Relaxed point defects in Na2CaCu2Si2Se6 (C2)

Each is one defect in a periodic cell, named by the atoms that it adds and removes. Nearby atoms may have rearranged, and its site needn't be the most stable one. Unless it was free, the lattice is the bulk crystal's, which may come from another functional.

Na in place of one Se atom (Ca4Cu8Na9Se23Si8, charge -3), loosely relaxed in r2SCAN+rVV10:
52
Lattice="5.5839 -5.8255 -7.758 5.5839 5.8255 -7.758 7.9145 -5.8255 7.7189" pbc="T T T"
Na 9.943 -2.202 -11.613
Se 11.067 -0.09 -9.651
Se 7.847 1.923 -9.729
Se 11.25 -3.996 -9.633
Se 7.815 -1.874 -9.64
Cu 15.608 -3.907 -9.347
Cu 8.927 -3.902 -9.058
Si 8.86 0.047 -8.966
Ca 12.285 -2.047 -7.774
Si 12.414 -5.911 -6.665
Cu 16.015 -4.26 -6.671
Si 8.893 0.07 -6.639
Si 6.09 4.27 -6.35
Cu 9.007 -3.738 -6.349
Cu 5.553 2.073 -6.192
Se 13.61 -4.073 -6.052
Se 9.923 2.016 -5.959
Se 17.169 -6.197 -5.894
Se 10.232 -5.786 -5.896
Se 6.721 -3.864 -5.946
Se 10.115 -1.703 -5.854
Se 6.73 -0.007 -5.918
Na 7.617 -5.862 -4.187
Na 4.474 -3.991 -4.104
Na 7.699 -2 -4.035
Na 7.67 2.067 -4.047
Na 11.353 -7.79 -3.866
Na 11.384 -3.794 -3.881
Na 14.623 -1.989 -3.911
Se 12.363 -1.726 -2.224
Se 12.305 -9.669 -1.981
Se 8.856 -7.675 -2.04
Se 8.993 -3.959 -1.969
Se 8.859 -0.116 -2.013
Se 2.166 0.009 -1.998
Se 12.214 -5.774 -1.899
Se 5.531 -1.923 -1.908
Cu 6.684 -3.921 -1.408
Si 10.079 -5.873 -1.256
Si 6.722 -0.102 -1.224
Cu 13.874 -2.763 -0.67
Ca 13.439 -7.88 -0.064
Ca 10.405 -2.001 -0.132
Ca 3.195 -1.791 -0.035
Si 10.022 -5.94 1.073
Cu 6.67 -3.944 1.309
Se 7.917 -1.984 1.734
Se 11.124 -7.841 1.752
Se 7.853 -5.956 1.821
Se 11.061 -4.1 1.872
Na 8.853 -3.95 3.882
Si 8.009 -5.925 7.014

Na in place of one Se atom (Ca4Cu8Na9Se23Si8, charge +2, atomic moments summing to 0.5 μB), relaxed in r2SCAN+rVV10:
52
Lattice="5.5839 -5.8255 -7.758 5.5839 5.8255 -7.758 7.9145 -5.8255 7.7189" pbc="T T T"
Si 11.223 -0.012 -14.401
Na 10.091 -2.106 -11.668
Se 11.157 -0.09 -9.709
Se 7.898 1.781 -9.737
Se 11.37 -3.964 -9.647
Se 7.902 -2 -9.488
Cu 9.071 -4.096 -9.384
Cu 15.757 -3.971 -9.172
Si 9.004 -0.036 -8.935
Ca 12.398 -1.96 -7.779
Cu 8.442 -2.882 -7.271
Si 12.419 -5.899 -6.569
Si 9.054 0.025 -6.61
Cu 15.811 -3.955 -6.491
Cu 5.663 1.921 -6.404
Se 17.004 -5.904 -5.87
Se 6.783 -3.981 -5.899
Se 13.48 -3.98 -5.943
Se 10.105 -1.873 -5.905
Se 6.876 -0.032 -5.892
Se 10.098 1.948 -5.927
Se 6.8 3.959 -5.906
Na 14.594 -2.081 -3.967
Na 11.403 -7.999 -3.891
Na 7.84 -5.853 -3.88
Na 4.507 -3.783 -3.93
Na 11.37 -3.692 -3.928
Na 7.891 -1.967 -3.928
Na 7.917 1.891 -3.903
Se 9.084 -7.737 -1.967
Se 12.316 -5.881 -2.047
Se 9.102 -3.978 -1.978
Se 2.187 -0.157 -2.011
Se 12.491 -9.783 -1.903
Se 5.689 -1.918 -1.928
Se 12.428 -1.905 -1.914
Se 8.941 -0.087 -1.935
Cu 6.784 -3.937 -1.379
Cu 13.52 -3.934 -1.399
Si 10.192 -5.865 -1.225
Si 6.78 -0.067 -1.16
Ca 3.387 -2.062 -0.157
Ca 10.175 -1.95 -0.051
Ca 13.415 -7.731 -0.021
Si 10.173 -5.846 1.108
Cu 6.833 -3.9 1.32
Se 11.257 -3.95 1.797
Se 11.232 -7.723 1.862
Se 8.016 -5.875 1.857
Se 7.968 -1.916 1.903
Na 9.074 -3.889 3.83
Si 7.962 -5.867 6.516

Na in place of one Se atom (Ca4Cu8Na9Se23Si8, charge -2, atomic moments summing to 0.4 μB), relaxed in r2SCAN+rVV10:
52
Lattice="5.5839 -5.8255 -7.758 5.5839 5.8255 -7.758 7.9145 -5.8255 7.7189" pbc="T T T"
Na 9.929 -2.167 -11.613
Se 7.839 1.898 -9.758
Se 11.076 -0.095 -9.675
Se 11.216 -4.009 -9.638
Se 7.809 -1.877 -9.62
Cu 15.655 -3.983 -9.241
Cu 8.894 -3.914 -9.034
Si 8.874 0.041 -8.966
Ca 12.277 -2.037 -7.78
Ca 5.597 -1.945 -7.669
Si 12.389 -5.911 -6.65
Cu 15.97 -4.199 -6.59
Si 8.928 0.099 -6.633
Si 5.928 4.495 -6.564
Cu 9.008 -3.732 -6.33
Cu 5.607 2.214 -6.321
Se 13.562 -4.054 -6.042
Se 9.973 2.034 -5.957
Se 17.114 -6.166 -5.911
Se 10.193 -5.81 -5.907
Se 6.721 -3.831 -5.908
Se 6.761 0.132 -5.891
Se 10.113 -1.692 -5.847
Na 7.62 -5.872 -4.198
Na 4.491 -3.966 -4.079
Na 7.684 -1.969 -4.023
Na 14.614 -2.044 -3.975
Na 11.35 -3.873 -3.93
Na 7.793 1.967 -3.93
Na 11.375 -7.898 -3.821
Se 12.285 -1.701 -2.349
Se 8.926 -7.742 -2.003
Se 9.015 -4.002 -1.983
Se 8.844 -0.138 -1.998
Se 2.109 -0.002 -2.014
Se 12.244 -5.83 -1.93
Se 5.517 -1.938 -1.875
Se 12.404 -9.79 -1.695
Cu 6.704 -3.929 -1.424
Si 10.115 -5.899 -1.246
Si 6.697 -0.107 -1.208
Si 13.525 -0.211 -0.979
Cu 13.792 -2.832 -0.828
Ca 10.366 -2.02 -0.136
Ca 3.124 -1.842 -0.018
Si 10.067 -5.92 1.087
Cu 6.719 -3.928 1.305
Se 11.156 -7.812 1.793
Se 7.891 -5.934 1.813
Se 7.925 -1.957 1.769
Se 11.106 -4.066 1.872
Na 8.871 -3.907 3.881

Ca in place of one Cu atom (Ca5Cu7Na8Se24Si8, charge +1), loosely relaxed in r2SCAN+rVV10:
52
Lattice="5.5839 -5.8255 -7.758 5.5839 5.8255 -7.758 7.9145 -5.8255 7.7189" pbc="T T T"
Si 11.174 -0.046 -14.319
Na 10.103 -2.114 -11.623
Se 7.831 -1.866 -9.681
Se 11.132 -0.086 -9.663
Se 7.866 1.889 -9.632
Se 11.27 -3.924 -9.502
Cu 8.945 -3.852 -9.036
Cu 15.711 -3.875 -9.018
Si 8.973 -0.045 -8.94
Ca 5.626 -2.087 -7.754
Ca 12.387 -1.958 -7.654
Ca 5.595 1.882 -7.643
Si 8.954 -0.034 -6.612
Si 12.345 -5.854 -6.423
Cu 8.968 -3.938 -6.369
Cu 15.713 -3.921 -6.287
Se 10.063 -1.89 -5.897
Se 6.812 -0.065 -5.856
Se 10.013 1.861 -5.889
Se 6.696 3.915 -5.876
Se 16.937 -5.899 -5.808
Se 6.66 -3.986 -5.841
Se 10.177 -5.884 -5.702
Se 13.423 -3.98 -5.542
Na 10.917 -3.683 -3.885
Na 7.799 -1.97 -3.863
Na 14.83 -1.761 -3.912
Na 7.809 1.989 -3.87
Na 11.2 -7.944 -3.841
Na 4.519 -3.809 -3.835
Cu 13.592 -4.182 -3.032
Se 12.41 -9.844 -1.919
Se 8.986 -7.714 -1.867
Se 12.275 -5.896 -1.913
Se 12.479 -2.014 -1.917
Se 8.987 -3.92 -1.831
Se 5.663 -1.834 -1.79
Se 2.179 -0.007 -1.831
Se 8.896 0.001 -1.848
Cu 6.665 -3.918 -1.298
Si 10.065 -5.826 -1.189
Si 6.766 0.025 -1.019
Ca 10.071 -1.905 0.02
Ca 3.44 -1.87 0.064
Si 10.119 -5.827 1.135
Cu 6.743 -3.907 1.386
Se 11.262 -7.707 1.806
Se 11.2 -3.954 1.836
Se 7.979 -5.859 1.949
Se 7.87 -1.908 1.974
Na 9.049 -3.816 3.875
Si 7.908 -5.883 6.58

Ca in place of one Si atom (Ca5Cu8Na8Se24Si7, charge +2), relaxed in r2SCAN+rVV10:
52
Lattice="5.5839 -5.8255 -7.758 5.5839 5.8255 -7.758 7.9145 -5.8255 7.7189" pbc="T T T"
Na 10.189 -1.883 -11.606
Se 11.197 -3.918 -9.546
Se 7.868 -1.868 -9.538
Se 11.144 -0.043 -9.485
Se 7.922 1.81 -9.507
Cu 15.756 -4.053 -9.233
Cu 8.863 -3.973 -9.183
Si 8.988 -0.057 -8.758
Ca 5.642 -1.826 -7.668
Ca 5.621 -5.759 -7.593
Ca 12.294 -1.994 -7.637
Si 12.321 -5.888 -6.659
Cu 15.704 -3.985 -6.513
Cu 8.991 -3.887 -6.445
Si 8.945 -0.042 -6.435
Cu 5.768 1.932 -6.347
Se 10.157 -5.854 -5.854
Se 16.807 -5.899 -5.899
Se 13.395 -4.041 -5.859
Se 6.733 -3.803 -5.935
Se 6.681 3.962 -5.851
Se 9.994 1.88 -5.765
Se 10.084 -1.896 -5.721
Se 6.797 -0.072 -5.662
Na 4.654 -4.027 -3.916
Na 14.831 -2.593 -3.908
Na 11.161 -7.73 -3.824
Na 11.091 -3.914 -3.795
Na 7.765 -2.169 -3.841
Na 7.769 2.134 -3.839
Se 2.132 -0.107 -2.168
Se 12.472 -9.762 -2.14
Se 12.401 -1.87 -2.136
Se 8.843 -0.097 -2.015
Se 5.52 -1.852 -1.905
Se 12.169 -5.806 -1.76
Se 9.036 -7.808 -1.666
Se 8.926 -4.012 -1.719
Cu 13.52 -3.9 -1.332
Cu 6.616 -3.811 -1.186
Si 6.693 -0.026 -1.217
Si 10.009 -5.864 -0.965
Ca 10.104 -1.92 -0.074
Ca 3.338 -1.996 0.052
Si 10.238 -5.843 1.384
Cu 6.688 -3.966 1.503
Se 7.821 -1.933 1.82
Se 11.256 -7.794 1.924
Se 11.33 -3.901 1.855
Se 8.004 -5.83 2.334
Na 9.297 -3.238 3.757
Si 7.883 -5.836 4.815

Ca in place of one Si atom (Ca5Cu8Na8Se24Si7, charge -2), loosely relaxed in r2SCAN+rVV10:
52
Lattice="5.5839 -5.8255 -7.758 5.5839 5.8255 -7.758 7.9145 -5.8255 7.7189" pbc="T T T"
Ca 11.111 -0.001 -13.973
Na 10.094 -2.197 -11.628
Se 11.082 -0.043 -9.792
Se 11.27 -3.964 -9.627
Se 7.863 -1.942 -9.647
Se 7.828 1.871 -9.625
Cu 8.936 -4.003 -9.123
Cu 15.754 -3.869 -9.117
Si 8.935 -0.036 -8.981
Ca 5.642 -2.044 -7.753
Ca 12.33 -1.889 -7.845
Si 8.989 -0.002 -6.662
Si 12.295 -5.859 -6.603
Cu 5.651 1.954 -6.379
Cu 15.644 -4.006 -6.349
Cu 9.039 -3.8 -6.339
Se 10.088 1.909 -6.066
Se 13.283 -3.904 -5.955
Se 10.127 -5.862 -5.881
Se 10.2 -1.767 -5.887
Se 6.85 -0.052 -5.911
Se 6.813 -3.566 -5.643
Se 16.45 -6.004 -5.45
Se 6.974 3.687 -5.546
Na 11.188 -7.898 -3.98
Na 14.576 -2.139 -3.97
Na 11.161 -3.868 -3.916
Na 4.419 -3.699 -3.86
Na 7.985 1.809 -3.869
Na 7.959 -1.903 -3.817
Se 2.182 -0.077 -2.193
Se 12.431 -9.741 -2.076
Se 12.313 -1.892 -2.139
Se 12.282 -5.907 -1.983
Se 9.003 -7.695 -1.948
Se 5.612 -1.889 -1.862
Se 9.07 -3.91 -1.816
Se 8.919 -0.033 -1.838
Cu 6.736 -3.934 -1.413
Cu 13.4 -3.867 -1.425
Si 10.133 -5.853 -1.215
Si 6.723 -0.036 -1.149
Ca 3.183 -1.871 -0.011
Ca 10.252 -1.858 0.05
Si 10.175 -5.888 1.1
Cu 6.797 -4 1.241
Se 11.229 -7.803 1.766
Se 11.249 -3.989 1.799
Se 7.804 -1.932 1.793
Se 8.028 -5.911 1.869
Na 9.025 -3.753 3.767
Si 7.928 -5.875 6.458

Ca in place of one Si atom (Ca5Cu8Na8Se24Si7, charge -4), loosely relaxed in r2SCAN+rVV10:
52
Lattice="5.5839 -5.8255 -7.758 5.5839 5.8255 -7.758 7.9145 -5.8255 7.7189" pbc="T T T"
Ca 10.66 -0.131 -14.378
Na 10.231 -2.128 -11.566
Se 11.303 -3.922 -9.638
Se 11.085 -0.078 -9.597
Se 7.862 1.855 -9.575
Se 7.798 -1.996 -9.395
Cu 8.996 -4.002 -9.131
Si 8.898 -0.067 -8.864
Cu 16.508 -4.455 -8.841
Ca 12.427 -1.936 -7.771
Si 12.298 -5.787 -6.703
Cu 16.027 -4.311 -6.567
Si 8.902 -0.013 -6.562
Cu 8.88 -3.745 -6.385
Cu 5.739 1.944 -6.278
Se 10.128 -5.737 -5.978
Se 13.448 -3.979 -5.964
Se 9.983 1.923 -6.007
Se 10.155 -1.802 -5.864
Se 6.743 -0.165 -5.907
Se 6.642 -3.849 -5.716
Se 6.888 3.871 -5.616
Se 16.376 -6.139 -5.006
Na 11.033 -7.634 -4.009
Na 4.445 -3.898 -3.853
Na 7.762 -2.078 -3.916
Na 14.564 -2.099 -3.903
Na 7.925 1.971 -3.901
Na 11.26 -3.685 -3.806
Se 2.27 -0.046 -2.243
Se 8.842 -0.071 -2.122
Se 12.308 -5.853 -1.947
Se 9.163 -7.789 -1.805
Se 9.092 -3.881 -1.776
Se 5.548 -1.911 -1.845
Se 12.436 -1.739 -1.697
Cu 6.751 -3.917 -1.358
Cu 13.458 -3.839 -1.31
Si 6.748 -0.047 -1.263
Si 10.146 -5.854 -1.169
Ca 13.122 -8.391 -0.18
Ca 3.148 -1.833 -0.006
Ca 10.057 -1.549 0.115
Si 10.245 -5.861 1.147
Cu 6.693 -4.073 1.304
Se 11.279 -3.881 1.714
Se 7.65 -1.936 1.712
Se 8.066 -5.89 1.866
Se 11.216 -7.739 1.96
Na 9.319 -3.268 3.654
Se 6.848 -3.996 4.783
Si 7.971 -5.365 6.22

Ca in place of one Si atom (Ca5Cu8Na8Se24Si7, charge +1, atomic moments summing to 0.8 μB), relaxed in r2SCAN+rVV10:
52
Lattice="5.5839 -5.8255 -7.758 5.5839 5.8255 -7.758 7.9145 -5.8255 7.7189" pbc="T T T"
Ca 11.176 0.016 -15.279
Na 10.197 -1.861 -11.67
Se 11.189 -3.915 -9.572
Se 7.873 -1.855 -9.551
Se 11.151 -0.045 -9.506
Se 7.935 1.814 -9.514
Cu 15.747 -4.052 -9.21
Cu 8.858 -3.961 -9.165
Si 9.001 -0.052 -8.758
Ca 12.285 -1.995 -7.651
Ca 5.666 -1.858 -7.648
Si 12.292 -5.873 -6.646
Cu 15.664 -3.967 -6.508
Cu 9.007 -3.845 -6.422
Si 8.959 -0.042 -6.433
Cu 5.759 1.921 -6.344
Se 10.146 -5.853 -5.855
Se 16.766 -5.897 -5.909
Se 13.352 -4.012 -5.861
Se 6.735 -3.834 -5.943
Se 10.019 1.875 -5.776
Se 6.742 3.935 -5.845
Se 10.129 -1.86 -5.714
Se 6.815 -0.077 -5.671
Na 4.658 -4.053 -3.967
Na 14.838 -2.594 -3.917
Na 7.759 -2.179 -3.872
Na 7.776 2.135 -3.857
Na 11.152 -7.746 -3.841
Na 11.099 -3.911 -3.809
Se 2.125 -0.101 -2.152
Se 12.468 -9.767 -2.122
Se 12.4 -1.881 -2.121
Se 8.829 -0.093 -2.014
Se 5.523 -1.856 -1.906
Se 12.174 -5.817 -1.753
Se 9.035 -7.8 -1.677
Se 8.94 -4.003 -1.724
Cu 13.532 -3.908 -1.318
Cu 6.628 -3.816 -1.19
Si 6.679 -0.02 -1.209
Si 10.011 -5.86 -0.959
Ca 10.08 -1.899 -0.048
Ca 3.34 -2.001 0.08
Si 10.233 -5.84 1.39
Cu 6.711 -3.97 1.509
Se 11.317 -3.895 1.845
Se 7.805 -1.919 1.819
Se 11.26 -7.793 1.912
Se 8.003 -5.845 2.344
Na 9.297 -3.233 3.744
Si 7.88 -5.842 4.842

Ca in place of one Si atom (Ca5Cu8Na8Se24Si7, charge -1, atomic moments summing to 0.5 μB), loosely relaxed in r2SCAN+rVV10:
52
Lattice="5.5839 -5.8255 -7.758 5.5839 5.8255 -7.758 7.9145 -5.8255 7.7189" pbc="T T T"
Ca 10.985 -0.034 -14.425
Na 10.169 -2.062 -11.656
Se 11.114 -0.046 -9.7
Se 11.27 -3.936 -9.618
Se 7.863 -1.906 -9.638
Se 7.883 1.861 -9.613
Cu 8.948 -3.941 -9.127
Cu 15.714 -3.933 -9.1
Si 8.966 -0.039 -8.918
Ca 12.342 -1.895 -7.779
Ca 5.686 -1.947 -7.688
Si 12.266 -5.847 -6.607
Si 8.986 -0.011 -6.593
Cu 15.623 -4.011 -6.357
Cu 9.009 -3.781 -6.359
Cu 5.693 1.973 -6.346
Se 10.092 1.886 -5.979
Se 10.105 -5.839 -5.894
Se 13.276 -3.922 -5.915
Se 10.183 -1.79 -5.839
Se 6.852 -0.041 -5.818
Se 6.754 -3.71 -5.746
Se 6.924 3.815 -5.631
Se 16.475 -6.013 -5.508
Na 11.107 -7.836 -3.967
Na 14.647 -2.245 -3.984
Na 4.498 -3.866 -3.917
Na 11.133 -3.869 -3.91
Na 7.866 -2.002 -3.873
Na 7.926 1.92 -3.88
Se 2.265 -0.074 -2.229
Se 12.435 -9.701 -2.02
Se 12.276 -5.89 -1.956
Se 12.339 -1.911 -1.974
Se 9.021 -7.724 -1.89
Se 5.597 -1.88 -1.88
Se 8.895 -0.068 -1.887
Se 9.059 -3.934 -1.817
Cu 6.729 -3.901 -1.366
Cu 13.482 -3.915 -1.38
Si 10.128 -5.858 -1.169
Si 6.711 -0.027 -1.164
Ca 3.261 -1.938 0.028
Ca 10.061 -1.902 0.108
Si 10.195 -5.893 1.148
Cu 6.803 -4.025 1.294
Se 11.243 -7.823 1.782
Se 11.279 -3.982 1.804
Se 7.73 -1.922 1.863
Se 8.054 -5.908 1.951
Na 9.113 -3.624 3.724
Si 7.98 -5.832 6

Ca in place of one Si atom (Ca5Cu8Na8Se24Si7, charge -3, atomic moments summing to 0.5 μB), loosely relaxed in r2SCAN+rVV10:
52
Lattice="5.5839 -5.8255 -7.758 5.5839 5.8255 -7.758 7.9145 -5.8255 7.7189" pbc="T T T"
Ca 10.789 -0.143 -14.318
Na 10.171 -2.145 -11.599
Se 11.099 -0.078 -9.662
Se 11.319 -3.921 -9.636
Se 7.861 1.856 -9.605
Se 7.833 -1.97 -9.537
Cu 9.001 -3.979 -9.139
Cu 16.054 -4.032 -8.95
Si 8.922 -0.06 -8.913
Ca 12.396 -1.916 -7.771
Si 12.302 -5.803 -6.657
Si 8.916 -0.029 -6.606
Cu 15.898 -4.141 -6.497
Cu 8.92 -3.763 -6.369
Cu 5.74 1.93 -6.304
Se 10.127 -5.77 -5.959
Se 10.003 1.896 -6.023
Se 13.393 -3.946 -5.93
Se 10.157 -1.802 -5.871
Se 6.755 -0.175 -5.942
Se 6.685 -3.821 -5.681
Se 6.926 3.812 -5.588
Se 16.372 -6.079 -5.19
Na 11.041 -7.688 -4.028
Na 4.452 -3.875 -3.86
Na 14.551 -2.12 -3.906
Na 7.807 -2.033 -3.896
Na 7.929 1.885 -3.906
Na 11.255 -3.704 -3.808
Se 2.279 -0.044 -2.261
Se 8.897 -0.049 -2.003
Se 12.311 -5.864 -1.935
Se 5.588 -1.892 -1.855
Se 9.134 -7.801 -1.819
Se 9.083 -3.923 -1.795
Se 12.427 -1.749 -1.734
Cu 6.742 -3.924 -1.377
Cu 13.454 -3.84 -1.311
Si 10.159 -5.871 -1.165
Si 6.756 -0.031 -1.214
Ca 13.299 -8.265 -0.144
Ca 3.179 -1.862 -0.008
Ca 10.072 -1.719 0.106
Si 10.23 -5.877 1.151
Cu 6.716 -4.048 1.279
Se 11.287 -3.921 1.74
Se 7.683 -1.936 1.77
Se 11.24 -7.762 1.924
Se 8.06 -5.88 1.897
Na 9.228 -3.555 3.655
Se 6.809 -3.936 5.046
Si 8.033 -5.441 6.26

Ca in place of one Se atom (Ca5Cu8Na8Se23Si8, charge +2), loosely relaxed in r2SCAN+rVV10:
52
Lattice="5.5839 -5.8255 -7.758 5.5839 5.8255 -7.758 7.9145 -5.8255 7.7189" pbc="T T T"
Si 11.218 -0.02 -14.397
Na 10.045 -2.161 -11.664
Se 11.367 -3.981 -9.684
Se 11.173 -0.076 -9.695
Se 7.948 1.888 -9.632
Se 7.907 -1.978 -9.497
Cu 9.066 -4.102 -9.398
Cu 15.773 -3.99 -9.148
Si 8.989 -0.001 -8.931
Ca 12.405 -2.031 -7.778
Cu 8.482 -2.861 -7.293
Si 9.084 0.025 -6.61
Si 12.029 -5.955 -6.455
Cu 15.685 -4.04 -6.504
Cu 5.669 1.893 -6.388
Se 13.381 -4.058 -5.991
Se 6.82 -3.986 -5.898
Se 10.123 -1.87 -5.897
Se 6.893 -0.05 -5.911
Se 10.104 1.932 -5.901
Se 6.82 3.946 -5.897
Se 17.025 -5.89 -5.825
Na 11.474 -7.949 -3.95
Na 11.424 -3.757 -3.972
Na 14.539 -2.129 -4.032
Na 4.444 -3.68 -3.926
Na 7.929 -1.87 -3.904
Na 7.939 1.788 -3.88
Ca 7.805 -5.849 -3.844
Se 9.133 -7.73 -2.01
Se 12.368 -5.877 -2.048
Se 9.141 -3.956 -2.022
Se 5.733 -1.904 -1.993
Se 2.19 -0.169 -2.012
Se 12.505 -9.779 -1.898
Se 12.425 -1.91 -1.901
Se 8.921 -0.073 -1.851
Cu 6.809 -3.91 -1.367
Cu 13.549 -3.925 -1.39
Si 10.244 -5.848 -1.243
Si 6.754 -0.064 -1.039
Ca 3.586 -1.904 -0.063
Ca 13.431 -7.727 -0.029
Ca 10.181 -1.914 -0.009
Si 10.166 -5.865 1.09
Cu 6.838 -3.88 1.326
Se 11.184 -7.794 1.767
Se 8.005 -5.886 1.804
Se 11.262 -3.976 1.783
Se 7.941 -1.88 1.801
Na 9.02 -3.852 3.766
Si 7.97 -5.873 6.513

Ca in place of one Se atom (Ca5Cu8Na8Se23Si8, charge +4), relaxed in r2SCAN+rVV10:
52
Lattice="5.5839 -5.8255 -7.758 5.5839 5.8255 -7.758 7.9145 -5.8255 7.7189" pbc="T T T"
Si 11.155 -0.008 -14.366
Na 9.947 -2.148 -11.644
Se 7.811 1.722 -9.756
Se 11.089 -0.076 -9.674
Se 11.374 -3.949 -9.65
Se 7.869 -2.039 -9.432
Cu 9.086 -4.089 -9.308
Cu 15.779 -4.006 -9.213
Si 8.913 -0.052 -8.901
Ca 12.344 -1.943 -7.756
Cu 8.403 -2.889 -7.198
Si 12.93 -5.855 -6.759
Si 9.04 0.027 -6.576
Cu 15.747 -3.993 -6.499
Cu 5.626 1.871 -6.376
Se 13.44 -3.918 -5.851
Se 10.081 -1.875 -5.869
Se 6.864 -0.043 -5.852
Se 10.086 1.96 -5.91
Se 6.718 3.938 -5.854
Se 16.945 -5.921 -5.841
Se 6.729 -3.982 -5.829
Na 11.417 -8.062 -3.857
Na 4.394 -3.724 -3.914
Na 11.339 -3.608 -3.855
Na 14.64 -1.997 -3.903
Na 7.841 -1.945 -3.911
Na 7.92 1.84 -3.906
Ca 7.681 -5.883 -3.79
Se 12.278 -5.88 -2.087
Se 9.06 -7.767 -1.97
Se 9.062 -3.99 -2
Se 12.507 -9.758 -1.864
Se 12.444 -1.879 -1.909
Se 2.198 -0.142 -1.928
Se 8.969 -0.126 -1.929
Se 5.645 -1.921 -1.838
Cu 6.753 -3.94 -1.355
Cu 13.447 -3.939 -1.362
Si 10.182 -5.883 -1.233
Si 6.773 -0.054 -1.245
Ca 3.262 -2.16 -0.156
Ca 10.239 -2.014 -0.056
Ca 13.386 -7.671 -0.009
Si 10.124 -5.866 1.099
Cu 6.796 -3.914 1.282
Se 11.17 -7.757 1.821
Se 11.231 -4.002 1.807
Se 7.976 -5.866 1.866
Se 7.963 -1.933 1.922
Na 9.103 -3.954 3.877
Si 7.961 -5.847 6.553

Ca in place of one Se atom (Ca5Cu8Na8Se23Si8, charge -2), loosely relaxed in r2SCAN+rVV10:
52
Lattice="5.5839 -5.8255 -7.758 5.5839 5.8255 -7.758 7.9145 -5.8255 7.7189" pbc="T T T"
Na 9.91 -2.243 -11.606
Se 11.07 -0.089 -9.676
Se 7.804 1.91 -9.73
Se 11.247 -4.002 -9.628
Se 7.804 -1.893 -9.626
Cu 15.626 -3.934 -9.348
Cu 8.932 -3.909 -9.064
Si 8.84 0.041 -8.985
Ca 12.295 -2.05 -7.784
Cu 16.024 -4.276 -6.674
Si 8.907 0.068 -6.658
Si 12.416 -5.908 -6.644
Cu 8.986 -3.759 -6.322
Si 6.084 4.331 -6.336
Cu 5.611 2.111 -6.158
Se 13.609 -4.07 -6.045
Se 9.932 2.003 -5.961
Se 17.187 -6.202 -5.882
Se 10.198 -5.803 -5.894
Se 10.113 -1.722 -5.884
Se 6.737 0.003 -5.947
Se 6.695 -3.804 -5.84
Ca 7.607 -5.851 -4.18
Na 4.375 -3.921 -4.062
Na 7.722 -1.909 -4.011
Na 7.702 1.959 -4.005
Na 11.38 -7.828 -3.876
Na 11.435 -3.775 -3.9
Na 14.609 -1.959 -3.915
Se 12.358 -1.719 -2.181
Se 8.875 -7.693 -2.068
Se 12.321 -9.696 -1.969
Se 8.999 -3.982 -2.04
Se 8.851 -0.122 -1.984
Se 2.157 0.009 -1.987
Se 12.231 -5.788 -1.941
Se 5.536 -1.926 -1.9
Cu 6.695 -3.925 -1.425
Si 10.109 -5.882 -1.283
Si 6.705 -0.1 -1.202
Cu 13.883 -2.739 -0.64
Ca 13.427 -7.87 -0.062
Ca 10.358 -1.99 -0.115
Ca 3.198 -1.826 -0.053
Si 10.028 -5.934 1.049
Cu 6.675 -3.937 1.297
Se 11.106 -7.847 1.726
Se 7.859 -5.94 1.793
Se 11.088 -4.101 1.834
Se 7.912 -1.981 1.753
Na 8.877 -3.955 3.874
Si 7.984 -5.901 6.979

Ca in place of one Se atom (Ca5Cu8Na8Se23Si8, charge -4), loosely relaxed in r2SCAN+rVV10:
52
Lattice="5.5839 -5.8255 -7.758 5.5839 5.8255 -7.758 7.9145 -5.8255 7.7189" pbc="T T T"
Si 11.277 -0.02 -14.562
Na 9.916 -2.247 -11.676
Se 7.865 1.922 -9.78
Se 11.381 -3.972 -9.724
Se 7.886 -1.938 -9.698
Se 11.104 -0.096 -9.735
Cu 15.678 -3.921 -9.328
Si 8.841 -0.018 -9.099
Cu 7.248 -4.633 -8.091
Ca 12.294 -2.058 -7.841
Si 8.952 0.02 -6.778
Si 12.437 -5.896 -6.668
Cu 15.811 -3.979 -6.577
Cu 5.555 1.856 -6.584
Cu 8.9 -3.868 -6.305
Se 6.782 -0.106 -6.057
Se 9.943 1.997 -6.146
Se 13.479 -3.98 -5.977
Se 10.107 -1.786 -5.971
Se 16.935 -5.93 -5.889
Se 10.262 -5.848 -5.905
Si 6.664 -3.91 -5.892
Se 6.647 3.781 -5.696
Ca 7.738 -5.81 -4.063
Na 11.367 -8.075 -3.954
Na 4.429 -3.832 -4.038
Na 7.719 -1.979 -4.014
Na 7.859 1.787 -4.009
Na 11.371 -3.61 -3.903
Na 14.6 -1.67 -3.74
Se 2.582 0.212 -2.238
Se 12.263 -5.961 -2.123
Se 12.345 -9.886 -1.993
Se 8.933 -7.686 -2.025
Se 9.065 -3.965 -2.014
Se 12.495 -1.912 -1.965
Se 8.903 -0.132 -2.037
Se 5.589 -1.933 -1.827
Cu 13.427 -3.965 -1.52
Cu 6.741 -3.941 -1.469
Si 10.163 -5.873 -1.3
Si 6.748 -0.039 -1.241
Ca 13.391 -7.936 -0.23
Ca 10.387 -1.842 -0.206
Ca 2.966 -1.631 -0.187
Si 10.11 -5.858 1.025
Cu 6.693 -3.909 1.208
Se 7.927 -5.887 1.708
Se 11.14 -3.943 1.685
Se 7.965 -1.969 1.711
Se 11.198 -7.705 1.764
Na 8.907 -3.906 3.941
